Relaxed point defects in CdHgAs4 (Pc)

Each is one defect in a periodic cell, named by the atoms that it adds and removes. Nearby atoms may have rearranged, and its site needn't be the most stable one. Unless it was free, the lattice is the bulk crystal's, which may come from another functional.

Cd in place of one As atom (As31Cd9Hg8, charge +5), loosely relaxed in r2SCAN+rVV10:
48
Lattice="0 -11.3999 0 0.0141 -5.6999 -10.2981 11.0369 -5.6999 0.0003" pbc="T T T"
As 5.019 -11.336 -10.251
As 5.197 -17.136 -10.151
As 2.379 -14.346 -10.155
As 10.73 -11.497 -10.153
As 1.755 -8.722 -10.223
As 7.809 -14.293 -10.116
As 9.166 -16.028 -9.097
As 3.25 -10.283 -9.086
As 8.834 -10.476 -8.972
As 3.37 -16.126 -8.863
Cd 7.334 -17.978 -8.765
Cd 1.463 -12.28 -8.665
Cd 6.911 -12.244 -8.595
Cd 1.605 -6.587 -8.452
Hg 9.52 -14.973 -6.769
Hg 9.582 -9.301 -6.781
Hg 4.257 -15.037 -6.709
Hg 4.143 -9.201 -6.689
As 6.169 -7.483 -6.553
As 0.512 -13.211 -6.442
As 6.051 -13.202 -6.347
As 0.524 -7.575 -6.349
As 10.527 -17.083 -5.293
As 5.074 -5.771 -5.254
As 10.487 -11.434 -5.25
As 5.069 -11.341 -5.248
As 7.769 -8.557 -5.065
As 7.802 -14.21 -4.978
As 2.288 -14.105 -5.003
As 2.288 -8.516 -4.972
As 8.858 -6.754 -3.904
As 3.377 -12.284 -3.785
Cd 1.512 -5.06 -3.829
As 8.863 -12.422 -3.732
As 3.454 -6.783 -3.734
Cd 6.924 -16.352 -3.581
Cd 1.366 -10.595 -3.613
Cd 6.953 -10.623 -3.529
Cd 1.07 -2.281 -2.478
Hg 9.816 -13.877 -1.861
Hg 4.521 -13.315 -1.66
Hg 4.258 -7.966 -1.566
Hg 9.39 -7.482 -1.509
As 6.088 -3.949 -1.309
As 0.679 -9.792 -1.225
As 6.144 -9.718 -1.23
As 0.152 -4.909 -0.112
As 7.945 -14.377 -0.03

Cd in place of one As atom (As31Cd9Hg8, charge -1), relaxed in r2SCAN+rVV10:
48
Lattice="0 -11.3999 0 0.0141 -5.6999 -10.2981 11.0369 -5.6999 0.0003" pbc="T T T"
As 10.551 -11.393 -10.283
As 5.069 -17.159 -10.246
As 2.39 -14.25 -10.238
As 2.278 -8.515 -10.127
As 8.941 -16.184 -8.97
As 8.641 -10.492 -9.028
As 3.344 -16.028 -8.933
Cd 6.771 -12.544 -8.948
As 3.358 -10.309 -8.929
Cd 7.008 -18.006 -8.654
Cd 1.444 -6.427 -8.657
Cd 1.53 -12.151 -8.649
Hg 9.779 -14.83 -6.916
Hg 9.509 -9.352 -6.834
Hg 4.064 -15.007 -6.661
Hg 3.905 -9.228 -6.67
As 0.466 -13.252 -6.516
As 6.007 -13.187 -6.515
As 6.004 -7.521 -6.409
As 0.664 -7.399 -6.354
As 10.463 -17.121 -5.343
As 4.962 -11.404 -5.289
As 7.859 -14.151 -5.244
As 10.554 -11.346 -5.189
As 5.041 -5.692 -5.189
As 2.181 -14.186 -5.035
As 7.747 -8.516 -5.016
As 2.267 -8.402 -4.81
As 3.25 -12.389 -3.85
As 8.852 -12.447 -3.837
As 8.843 -6.727 -3.816
Cd 7.051 -16.225 -3.698
Cd 6.903 -10.7 -3.655
Cd 1.294 -10.649 -3.639
As 3.46 -6.665 -3.597
Cd 1.472 -4.916 -3.529
As 6.242 -14.796 -1.716
Hg 9.854 -13.57 -1.679
Hg 4.017 -13.416 -1.593
Hg 9.806 -7.8 -1.646
Hg 4.538 -7.817 -1.368
As 6.17 -9.848 -1.307
As 0.629 -9.689 -1.276
As 0.616 -3.911 -1.268
Cd 5.208 -5.329 -0.352
As 10.675 -11.441 -0.076
As 7.888 -14.239 -0.014
As 7.922 -8.769 -0.017

Cd in place of one As atom (As31Cd9Hg8, charge -3), relaxed in r2SCAN+rVV10:
48
Lattice="0 -11.3999 0 0.0141 -5.6999 -10.2981 11.0369 -5.6999 0.0003" pbc="T T T"
As 2.388 -14.269 -10.29
As 7.83 -20.001 -10.22
As 3.225 -8.321 -9.496
As 3.341 -16.051 -9.012
As 8.783 -16.133 -8.933
Cd 1.324 -12.258 -8.86
As 8.86 -10.355 -8.921
Cd 6.809 -17.921 -8.826
Cd 7.146 -12.386 -8.754
As 3.474 -10.611 -8.782
Cd 1.348 -6.51 -8.776
Hg 9.562 -14.954 -6.757
Hg 4.076 -14.873 -6.796
Hg 9.686 -9.269 -6.714
As 5.922 -7.538 -6.559
As 0.526 -13.123 -6.486
Hg 4.075 -9.454 -6.539
As 6.058 -13.113 -6.432
As 0.492 -7.461 -6.447
As 4.93 -5.722 -5.344
As 10.417 -17.106 -5.238
As 10.547 -11.383 -5.151
As 7.695 -8.493 -5.16
As 2.176 -14.238 -5.062
As 7.751 -14.147 -4.996
As 5.021 -11.468 -5.03
As 2.156 -8.53 -5.01
As 3.221 -6.675 -3.869
As 8.7 -6.789 -3.831
Cd 6.851 -16.331 -3.698
As 3.24 -12.503 -3.75
As 8.856 -12.423 -3.722
Cd 1.292 -10.689 -3.537
Cd 7.002 -10.55 -3.508
Cd 1.261 -4.876 -3.28
Hg 10.635 -7.811 -2.26
Hg 4.253 -7.793 -1.777
Hg 4.103 -13.87 -1.733
Hg 9.846 -13.345 -1.4
As 0.574 -9.61 -1.286
As 6.191 -9.486 -1.279
As 6.144 -4.073 -1.308
Cd 1.42 -3.597 -0.894
As 5.023 -11.315 -0.237
As 10.489 -5.71 -0.152
As 10.611 -11.123 -0.117
As 8.118 -8.569 -0.041
As 5.171 -5.822 -0.004

Cd in place of one As atom (As31Cd9Hg8, charge +2, atomic moments summing to 0.6 μB), relaxed in r2SCAN+rVV10:
48
Lattice="0 -11.3999 0 0.0141 -5.6999 -10.2981 11.0369 -5.6999 0.0003" pbc="T T T"
As 7.95 -20.023 -10.226
As 5.158 -17.14 -10.166
As 2.34 -14.353 -10.201
As 7.832 -14.333 -10.167
As 10.668 -11.458 -10.221
As 2.003 -8.971 -10.055
As 9.233 -16.059 -9.186
As 3.325 -16.13 -8.889
As 8.87 -10.408 -8.905
Cd 1.366 -12.284 -8.776
As 3.42 -10.545 -8.818
Cd 7.288 -17.89 -8.719
Cd 6.984 -12.245 -8.656
Cd 1.543 -6.66 -8.632
Hg 9.611 -14.971 -6.867
Hg 4.279 -9.113 -6.858
Hg 4.188 -15 -6.725
Hg 9.569 -9.223 -6.696
As 6.148 -7.34 -6.465
As 0.515 -13.164 -6.443
As 6.056 -13.178 -6.404
As 0.553 -7.522 -6.396
As 10.526 -17.05 -5.271
As 5.016 -11.361 -5.252
As 10.493 -11.426 -5.247
As 5.017 -5.661 -5.158
As 7.827 -14.209 -5.075
As 2.363 -8.499 -5.073
As 2.266 -14.121 -5.012
As 7.738 -8.451 -4.997
As 8.832 -18.044 -3.852
As 8.841 -12.438 -3.773
As 3.384 -12.357 -3.743
Cd 1.444 -10.571 -3.665
As 3.37 -6.769 -3.731
Cd 1.416 -5.026 -3.695
Cd 6.918 -10.623 -3.574
Cd 6.922 -16.235 -3.531
Cd 1.108 -2.404 -2.312
Hg 9.767 -13.839 -1.816
Hg 4.252 -7.922 -1.566
Hg 9.49 -7.627 -1.554
Hg 4.238 -13.486 -1.451
As 0.657 -9.782 -1.292
As 6.116 -9.722 -1.259
As 6.078 -3.939 -1.216
As 0.193 -4.943 -0.332
As 5.088 -5.758 -0.013

Cd in place of one As atom (As31Cd9Hg8, charge -2, atomic moments summing to 0.5 μB), relaxed in r2SCAN+rVV10:
48
Lattice="0 -11.3999 0 0.0141 -5.6999 -10.2981 11.0369 -5.6999 0.0003" pbc="T T T"
As 5.183 -11.507 -10.29
As 7.852 -20.025 -10.193
As 3.167 -8.349 -9.491
As 3.372 -16.068 -9.023
As 8.864 -16.137 -9.019
As 8.895 -10.411 -8.953
Cd 6.878 -17.922 -8.79
Cd 7.165 -12.416 -8.797
Cd 1.4 -12.319 -8.792
As 3.494 -10.613 -8.738
Cd 1.361 -6.46 -8.722
Hg 4.145 -14.887 -6.834
Hg 9.623 -14.942 -6.838
Hg 9.602 -9.286 -6.72
As 0.507 -13.182 -6.484
As 6.093 -13.125 -6.464
Hg 4.069 -9.368 -6.51
As 5.933 -7.473 -6.505
As 0.505 -7.423 -6.418
As 10.459 -17.103 -5.287
As 4.914 -5.67 -5.278
As 2.223 -14.239 -5.11
As 7.784 -14.197 -5.052
As 5.021 -11.472 -5.09
As 10.48 -11.384 -5.139
As 7.679 -8.47 -5.111
As 2.167 -8.446 -4.949
As 8.731 -6.715 -3.866
As 3.254 -12.504 -3.779
As 3.178 -6.577 -3.78
As 8.829 -12.479 -3.719
Cd 6.839 -16.289 -3.639
Cd 1.324 -10.672 -3.588
Cd 6.98 -10.611 -3.529
Cd 1.164 -4.686 -3.347
Hg 10.336 -8.048 -2.266
Hg 4.262 -7.782 -1.761
Hg 4.076 -13.778 -1.685
Hg 9.836 -13.41 -1.418
As 0.598 -9.645 -1.314
As 6.179 -9.517 -1.317
As 6.12 -4.027 -1.276
Cd 1.249 -3.475 -0.782
As 5.072 -11.351 -0.21
As 10.544 -5.755 -0.174
As 10.702 -11.247 -0.098
As 8.125 -8.586 -0.126
As 2.388 -8.599 -0.005

As in place of one Hg atom (As33Cd8Hg7, charge +1), relaxed in r2SCAN+rVV10:
48
Lattice="0 -11.3999 0 0.0141 -5.6999 -10.2981 11.0369 -5.6999 0.0003" pbc="T T T"
As 2.59 -8.508 -10.28
As 7.966 -19.975 -10.229
As 2.373 -14.272 -10.207
As 7.894 -14.316 -10.241
As 5.184 -17.068 -10.069
As 8.994 -16.085 -9.034
As 8.871 -10.391 -8.951
As 3.323 -16.033 -8.882
As 3.461 -10.356 -8.942
Cd 1.47 -12.119 -8.774
Cd 6.984 -12.259 -8.724
Cd 1.491 -6.505 -8.7
Cd 7.205 -17.983 -8.575
Hg 9.636 -14.961 -6.785
Hg 4.17 -14.918 -6.701
Hg 9.583 -9.227 -6.733
As 0.44 -13.108 -6.554
Hg 4.155 -9.327 -6.621
As 0.578 -7.521 -6.474
As 6.06 -13.128 -6.42
As 6.081 -7.522 -6.402
As 10.539 -11.419 -5.29
As 10.468 -17.073 -5.25
As 2.162 -14.188 -5.189
As 5.012 -5.713 -5.23
As 7.793 -14.178 -5.071
As 4.967 -11.457 -5.087
As 2.255 -8.496 -5.013
As 7.765 -8.513 -4.959
As 3.203 -12.572 -3.773
As 8.88 -12.425 -3.822
As 3.32 -6.704 -3.786
As 8.796 -6.678 -3.777
Cd 1.416 -4.885 -3.683
Cd 6.888 -16.229 -3.581
Cd 1.39 -10.65 -3.612
Cd 6.95 -10.668 -3.525
Hg 9.83 -13.628 -1.735
Hg 4.21 -7.955 -1.698
Hg 9.764 -7.806 -1.659
As 4.441 -13.321 -1.442
As 0.729 -3.795 -1.406
As 0.656 -9.678 -1.28
As 6.111 -9.703 -1.256
As 6.1 -3.911 -1.207
As 10.712 -11.291 -0.226
As 5.059 -5.758 -0.066
As 10.606 -5.709 -0.031

As in place of one Hg atom (As33Cd8Hg7, charge +3), relaxed in r2SCAN+rVV10:
48
Lattice="0 -11.3999 0 0.0141 -5.6999 -10.2981 11.0369 -5.6999 0.0003" pbc="T T T"
As 5.158 -17.151 -10.174
As 7.785 -14.364 -10.21
As 2.4 -14.269 -10.171
As 2.416 -8.551 -10.215
As 8.921 -16.115 -8.994
As 3.462 -10.346 -8.953
As 3.314 -16.106 -8.94
As 8.812 -10.34 -8.945
Cd 6.894 -12.181 -8.797
Cd 1.511 -12.157 -8.659
Cd 1.388 -6.474 -8.675
Cd 7.187 -18.043 -8.605
Hg 9.672 -15.004 -6.786
Hg 9.709 -9.196 -6.765
Hg 4.162 -14.985 -6.72
Hg 4.207 -9.24 -6.716
As 6.051 -13.167 -6.495
As 0.594 -7.576 -6.461
As 0.622 -13.129 -6.381
As 6.127 -7.482 -6.392
As 10.58 -11.43 -5.331
As 10.541 -17.076 -5.157
As 5.057 -11.452 -5.155
As 4.998 -5.728 -5.227
As 7.813 -14.158 -5.137
As 2.305 -14.236 -5.003
As 2.313 -8.541 -5.035
As 7.866 -8.443 -4.993
As 8.903 -12.414 -3.877
As 3.315 -6.745 -3.789
Cd 6.91 -16.189 -3.675
As 3.339 -12.414 -3.746
As 8.831 -6.653 -3.716
Cd 7.061 -10.59 -3.627
Cd 1.384 -4.973 -3.614
Cd 1.375 -10.551 -3.507
Hg 9.852 -13.543 -1.752
Hg 4.193 -8.025 -1.73
Hg 9.684 -7.853 -1.569
As 4.242 -13.355 -1.388
As 6.1 -9.753 -1.356
As 0.623 -3.889 -1.359
As 6.062 -15.207 -1.317
As 0.621 -9.623 -1.21
As 5.008 -5.665 -0.206
As 10.686 -11.374 -0.102
As 7.93 -14.247 -0.008
As 10.536 -5.679 -0.018

As in place of one Hg atom (As33Cd8Hg7, charge -1), loosely relaxed in r2SCAN+rVV10:
48
Lattice="0 -11.3999 0 0.0141 -5.6999 -10.2981 11.0369 -5.6999 0.0003" pbc="T T T"
As 2.629 -8.634 -10.293
As 2.377 -14.284 -10.241
As 7.953 -14.264 -10.216
As 5.13 -11.647 -10.174
As 7.914 -20.066 -10.119
As 8.88 -16.089 -8.973
As 3.436 -16.038 -8.959
Cd 6.88 -17.888 -8.86
As 3.45 -10.458 -8.889
As 8.977 -10.412 -8.888
Cd 1.464 -12.199 -8.777
Cd 1.593 -6.498 -8.739
Cd 7.128 -12.283 -8.585
Hg 9.587 -14.909 -6.753
Hg 4.088 -14.909 -6.703
Hg 4.235 -9.262 -6.677
Hg 9.63 -9.243 -6.657
As 0.443 -13.086 -6.537
As 0.563 -7.448 -6.489
As 6.077 -7.382 -6.482
As 6.062 -13.135 -6.354
As 10.467 -17.032 -5.266
As 10.608 -11.368 -5.198
As 5.023 -5.639 -5.205
As 2.187 -14.028 -5.117
As 5.015 -11.364 -5.121
As 2.28 -8.449 -5.066
As 7.792 -14.137 -4.965
As 7.732 -8.439 -5.032
As 3.245 -12.387 -3.751
As 8.898 -12.361 -3.757
As 3.318 -6.673 -3.801
As 8.822 -6.669 -3.803
Cd 1.386 -10.554 -3.653
Cd 1.537 -4.747 -3.602
Cd 6.915 -16.247 -3.51
Cd 6.959 -10.565 -3.526
As 4.267 -14.146 -1.833
Hg 4.226 -7.918 -1.725
Hg 9.782 -7.817 -1.673
Hg 9.724 -13.582 -1.601
As 0.616 -9.641 -1.305
As 6.159 -9.602 -1.264
As 0.681 -3.851 -1.3
As 6.135 -4.155 -1.093
As 4.972 -11.433 -0.253
As 10.631 -11.328 -0.113
As 10.662 -5.718 -0.054

As in place of one Hg atom (As33Cd8Hg7, charge -3), loosely relaxed in r2SCAN+rVV10:
48
Lattice="0 -11.3999 0 0.0141 -5.6999 -10.2981 11.0369 -5.6999 0.0003" pbc="T T T"
As 2.356 -14.251 -10.202
As 5.189 -11.65 -10.083
As 8.002 -20.212 -9.939
As 8.818 -16.098 -8.999
As 3.448 -16.01 -8.96
As 3.428 -10.295 -9.036
Cd 6.856 -17.935 -8.926
Cd 1.435 -12.082 -8.819
As 9.139 -10.575 -8.774
Cd 1.82 -6.683 -8.748
Cd 7.22 -12.379 -8.524
Hg 9.52 -14.795 -6.781
Hg 4.072 -9.066 -6.821
Hg 4.077 -14.825 -6.736
As 0.464 -13.046 -6.535
Hg 9.739 -9.304 -6.548
As 0.557 -7.395 -6.483
As 6.044 -7.339 -6.501
As 6.047 -13.112 -6.298
As 10.401 -17.004 -5.292
As 4.822 -11.327 -5.224
As 4.972 -5.611 -5.209
As 2.168 -14.034 -5.079
As 7.714 -8.463 -5.088
As 10.529 -11.427 -5.047
As 2.239 -8.44 -5.024
As 7.763 -14.14 -4.864
As 8.777 -6.682 -3.83
As 3.273 -6.642 -3.779
As 3.222 -12.4 -3.687
Cd 1.333 -10.59 -3.652
As 8.755 -12.372 -3.604
Cd 6.777 -10.578 -3.619
Cd 1.433 -4.747 -3.569
Cd 6.86 -16.278 -3.517
As 4.735 -14.116 -1.983
Hg 4.213 -7.798 -1.651
Hg 9.811 -7.849 -1.742
Hg 9.687 -13.675 -1.523
As 0.626 -9.678 -1.269
As 6.094 -9.586 -1.329
As 0.695 -3.851 -1.254
As 6.354 -4.27 -1.018
As 4.956 -11.442 -0.305
As 2.83 -2.776 -0.304
As 10.535 -11.345 -0.158
As 7.904 -8.584 0.001
As 10.794 -5.828 -0.023

As in place of one Hg atom (As33Cd8Hg7, charge +2, atomic moments summing to 0.6 μB), relaxed in r2SCAN+rVV10:
48
Lattice="0 -11.3999 0 0.0141 -5.6999 -10.2981 11.0369 -5.6999 0.0003" pbc="T T T"
As 7.954 -19.959 -10.264
As 2.389 -14.272 -10.195
As 7.833 -14.347 -10.222
As 2.484 -8.54 -10.246
As 5.168 -17.114 -10.121
As 8.949 -16.099 -8.998
As 3.314 -16.072 -8.912
As 3.458 -10.358 -8.949
As 8.841 -10.364 -8.946
Cd 6.93 -12.213 -8.773
Cd 1.496 -12.149 -8.708
Cd 1.432 -6.493 -8.694
Cd 7.193 -18.018 -8.591
Hg 9.664 -14.986 -6.771
Hg 4.159 -14.955 -6.709
Hg 4.189 -9.273 -6.684
Hg 9.651 -9.213 -6.744
As 6.062 -13.155 -6.469
As 0.543 -13.126 -6.456
As 0.585 -7.539 -6.466
As 6.107 -7.495 -6.394
As 10.564 -11.418 -5.302
As 10.514 -17.077 -5.2
As 5.027 -11.441 -5.157
As 5.01 -5.715 -5.224
As 2.245 -14.209 -5.075
As 7.806 -14.166 -5.102
As 2.29 -8.514 -5.036
As 7.819 -8.47 -4.976
As 3.282 -12.456 -3.778
As 8.893 -12.417 -3.847
As 3.323 -6.728 -3.79
As 8.817 -6.66 -3.745
Cd 6.902 -16.202 -3.624
Cd 1.384 -10.579 -3.56
Cd 7.005 -10.627 -3.593
Cd 1.406 -4.935 -3.634
Hg 9.841 -13.574 -1.736
Hg 4.205 -8.016 -1.732
Hg 9.711 -7.84 -1.614
As 4.322 -13.343 -1.413
As 0.66 -3.856 -1.373
As 6.11 -9.742 -1.312
As 6.082 -3.857 -1.262
As 0.632 -9.649 -1.244
As 10.691 -11.342 -0.14
As 5.025 -5.712 -0.147
As 10.564 -5.696 -0.028

As in place of one Cd atom (As33Cd7Hg8, charge +1), loosely relaxed in r2SCAN+rVV10:
48
Lattice="0 -11.3999 0 0.0141 -5.6999 -10.2981 11.0369 -5.6999 0.0003" pbc="T T T"
As 5.06 -17.016 -10.276
As 7.887 -20.002 -10.217
As 2.36 -8.586 -10.154
As 8.051 -14.377 -10.033
As 3.358 -10.49 -9.053
As 3.316 -15.878 -8.99
As 1.657 -12.37 -8.934
As 8.914 -10.357 -8.917
As 9.04 -16.222 -8.836
Cd 6.997 -17.932 -8.704
Cd 7.029 -12.197 -8.681
Cd 1.508 -6.409 -8.675
Hg 4.036 -14.83 -6.713
Hg 4.103 -9.408 -6.69
Hg 9.736 -9.13 -6.72
Hg 9.686 -15.08 -6.566
As 6.045 -7.554 -6.489
As 0.531 -7.489 -6.49
As 6.07 -13.158 -6.434
As 0.517 -12.953 -6.36
As 4.972 -5.703 -5.391
As 10.543 -11.388 -5.273
As 5.041 -11.415 -5.151
As 2.239 -8.49 -5.08
As 7.764 -14.175 -5.023
As 2.195 -14.117 -4.989
As 7.768 -8.502 -5.022
As 10.454 -17.089 -4.93
As 3.355 -6.712 -3.879
As 8.862 -12.384 -3.822
As 3.329 -12.401 -3.73
Cd 6.779 -16.29 -3.633
Cd 6.965 -10.59 -3.552
As 8.658 -6.748 -3.648
Cd 1.433 -4.923 -3.626
Cd 1.482 -10.557 -3.541
Hg 4.632 -7.883 -1.966
Hg 9.669 -13.625 -1.725
Hg 4.234 -13.513 -1.565
Hg 9.764 -7.887 -1.592
As 0.564 -9.606 -1.313
As 0.699 -3.91 -1.319
As 6.112 -3.915 -1.299
As 6.317 -9.673 -1.194
As 2.488 -8.496 -0.293
As 10.808 -11.467 -0.07
As 5.15 -5.78 -0.148
As 10.627 -5.68 -0.041

As in place of one Cd atom (As33Cd7Hg8, charge +3), relaxed in r2SCAN+rVV10:
48
Lattice="0 -11.3999 0 0.0141 -5.6999 -10.2981 11.0369 -5.6999 0.0003" pbc="T T T"
As 7.837 -20.018 -10.26
As 7.995 -14.332 -10.176
As 2.36 -8.602 -10.098
As 8.871 -10.425 -9.043
As 8.925 -16.144 -8.873
As 3.328 -15.971 -8.896
As 3.369 -10.446 -8.916
Cd 6.945 -17.92 -8.773
As 1.528 -12.281 -8.801
Cd 7.036 -12.284 -8.683
Cd 1.461 -6.433 -8.669
Hg 9.492 -9.422 -6.766
Hg 4.263 -14.969 -6.703
Hg 9.648 -14.913 -6.695
As 0.503 -13.241 -6.501
Hg 4.125 -9.358 -6.544
As 6.066 -7.526 -6.518
As 6.104 -13.156 -6.393
As 0.551 -7.436 -6.446
As 10.615 -17.053 -5.27
As 5.105 -5.722 -5.267
As 10.592 -11.358 -5.195
As 2.301 -14.109 -5.133
As 5.058 -11.414 -5.121
As 7.795 -8.461 -5.056
As 7.819 -14.142 -4.983
As 2.238 -8.425 -5.007
As 8.942 -18.113 -3.835
As 3.303 -12.39 -3.764
As 8.871 -12.336 -3.787
As 3.35 -6.629 -3.846
Cd 7.002 -16.335 -3.578
Cd 1.446 -10.549 -3.558
Cd 1.472 -4.809 -3.598
Cd 6.972 -10.528 -3.531
Hg 4.486 -7.768 -1.841
Hg 9.654 -13.672 -1.737
Hg 9.81 -7.901 -1.678
Hg 4.165 -13.581 -1.615
As 0.592 -9.593 -1.272
As 6.067 -3.971 -1.317
As 6.182 -9.615 -1.233
As 0.702 -3.961 -1.247
As 10.636 -5.709 -0.093
As 10.706 -11.466 -0.005
As 4.979 -11.328 -0.04
As 2.423 -8.472 -0.048
As 5.1 -5.765 -0.039

As in place of one Cd atom (As33Cd7Hg8, charge -1), relaxed in r2SCAN+rVV10:
48
Lattice="0 -11.3999 0 0.0141 -5.6999 -10.2981 11.0369 -5.6999 0.0003" pbc="T T T"
As 7.975 -19.974 -10.197
As 10.95 -17.093 -10.235
As 7.883 -14.353 -10.183
As 2.218 -14.307 -9.962
As 3.377 -10.022 -9.151
As 3.393 -16.185 -8.989
As 8.981 -16.109 -8.957
As 8.871 -10.404 -8.935
Cd 6.945 -12.206 -8.759
Cd 7.083 -17.917 -8.666
Cd 1.467 -6.546 -8.704
As 1.584 -11.431 -8.428
Hg 4.071 -15.01 -6.783
Hg 9.71 -15.059 -6.7
Hg 4.135 -9.287 -6.735
Hg 9.65 -9.318 -6.676
As 0.505 -13.223 -6.504
As 6.094 -13.249 -6.502
As 0.564 -7.536 -6.459
As 6.07 -7.473 -6.44
As 5.067 -11.428 -5.322
As 10.48 -17.218 -5.187
As 10.573 -11.452 -5.222
As 4.967 -5.74 -5.199
As 2.25 -14.191 -5.072
As 7.822 -14.195 -5.049
As 2.269 -8.533 -5.027
As 7.739 -8.516 -5.004
As 3.34 -12.388 -3.893
As 8.87 -12.421 -3.757
As 3.35 -6.825 -3.713
As 8.771 -6.764 -3.728
Cd 6.919 -16.315 -3.641
Cd 1.364 -10.653 -3.618
Cd 6.908 -10.63 -3.568
Cd 1.504 -4.961 -3.626
Hg 4.475 -13.469 -1.834
Hg 9.877 -13.663 -1.679
Hg 9.713 -7.884 -1.587
As 0.673 -3.889 -1.371
As 6.255 -15.291 -1.345
As 0.698 -9.748 -1.268
As 6.087 -9.623 -1.294
Hg 4.061 -7.844 -1.347
As 2.396 -2.618 -0.216
As 5.186 -11.45 -0.06
As 5.086 -5.593 -0.122
As 10.578 -5.748 -0.033

As in place of one Cd atom (As33Cd7Hg8, charge -3), loosely relaxed in r2SCAN+rVV10:
48
Lattice="0 -11.3999 0 0.0141 -5.6999 -10.2981 11.0369 -5.6999 0.0003" pbc="T T T"
As 8.073 -19.882 -10.252
As 7.671 -14.244 -10.265
As 2.182 -14.45 -10.019
As 0.276 -11.492 -9.783
As 3.646 -9.853 -9.197
As 8.914 -15.995 -9.107
As 3.415 -16.257 -8.969
As 8.821 -10.385 -8.987
Cd 6.838 -12.125 -8.817
Cd 1.437 -6.574 -8.661
Cd 7.142 -17.843 -8.648
As 2.434 -11.805 -8.65
Hg 9.339 -15.074 -6.759
Hg 4.042 -15.015 -6.763
Hg 9.682 -9.234 -6.783
As 0.504 -13.099 -6.65
Hg 4.103 -9.303 -6.61
As 6.044 -13.225 -6.536
As 0.437 -7.593 -6.467
As 6.071 -7.469 -6.446
As 10.436 -17.174 -5.259
As 5.063 -11.427 -5.283
As 10.488 -11.445 -5.269
As 5.011 -5.729 -5.175
As 2.138 -14.159 -5.134
As 7.714 -14.126 -4.979
As 2.181 -8.497 -5.018
As 7.751 -8.547 -5.034
As 3.279 -12.387 -3.929
As 3.3 -6.765 -3.751
As 8.937 -12.467 -3.654
As 8.872 -6.873 -3.722
Cd 1.4 -4.934 -3.663
Cd 7.033 -16.402 -3.626
Cd 1.302 -10.661 -3.632
Cd 6.987 -10.676 -3.548
Hg 4.44 -13.453 -1.862
Hg 9.741 -8.114 -1.513
As 6.381 -15.156 -1.444
As 5.959 -9.61 -1.366
Hg 3.926 -7.843 -1.402
Hg 10.286 -13.219 -1.35
As 0.592 -9.868 -1.278
As 0.71 -4.129 -1.255
As 5.119 -5.473 -0.279
As 2.332 -2.63 -0.244
As 5.196 -11.476 -0.08
As 10.522 -5.873 -0.012

As in place of one Cd atom (As33Cd7Hg8, charge +2, atomic moments summing to 0.6 μB), relaxed in r2SCAN+rVV10:
48
Lattice="0 -11.3999 0 0.0141 -5.6999 -10.2981 11.0369 -5.6999 0.0003" pbc="T T T"
As 7.862 -20.001 -10.243
As 8.011 -14.349 -10.119
As 2.359 -8.577 -10.14
As 3.365 -10.44 -8.987
As 8.879 -10.394 -8.993
As 8.969 -16.175 -8.865
As 3.32 -15.929 -8.935
As 1.589 -12.301 -8.829
Cd 6.965 -17.926 -8.741
Cd 7.019 -12.243 -8.692
Cd 1.485 -6.424 -8.672
Hg 9.666 -14.983 -6.654
Hg 4.174 -14.916 -6.703
Hg 9.559 -9.337 -6.727
Hg 4.121 -9.376 -6.628
As 0.547 -7.462 -6.467
As 6.059 -7.53 -6.498
As 0.482 -13.188 -6.421
As 6.099 -13.158 -6.416
As 5.049 -5.709 -5.311
As 10.563 -17.076 -5.151
As 10.58 -11.38 -5.22
As 2.271 -14.122 -5.059
As 5.057 -11.411 -5.148
As 7.801 -14.162 -5.003
As 2.245 -8.459 -5.045
As 7.769 -8.474 -5.024
As 3.35 -6.673 -3.86
As 3.323 -12.388 -3.755
As 8.869 -12.362 -3.801
As 8.838 -6.712 -3.766
Cd 6.913 -16.313 -3.6
Cd 1.463 -10.554 -3.554
Cd 1.461 -4.86 -3.598
Cd 6.967 -10.565 -3.538
Hg 4.532 -7.821 -1.884
Hg 9.678 -13.64 -1.726
Hg 4.205 -13.541 -1.598
Hg 9.781 -7.882 -1.64
As 0.58 -9.608 -1.29
As 0.694 -3.928 -1.28
As 6.093 -3.938 -1.311
As 6.233 -9.641 -1.218
As 2.438 -8.482 -0.141
As 5.116 -5.76 -0.096
As 10.628 -5.7 -0.063
As 10.758 -11.462 -0.028
As 5.008 -11.323 -0.011
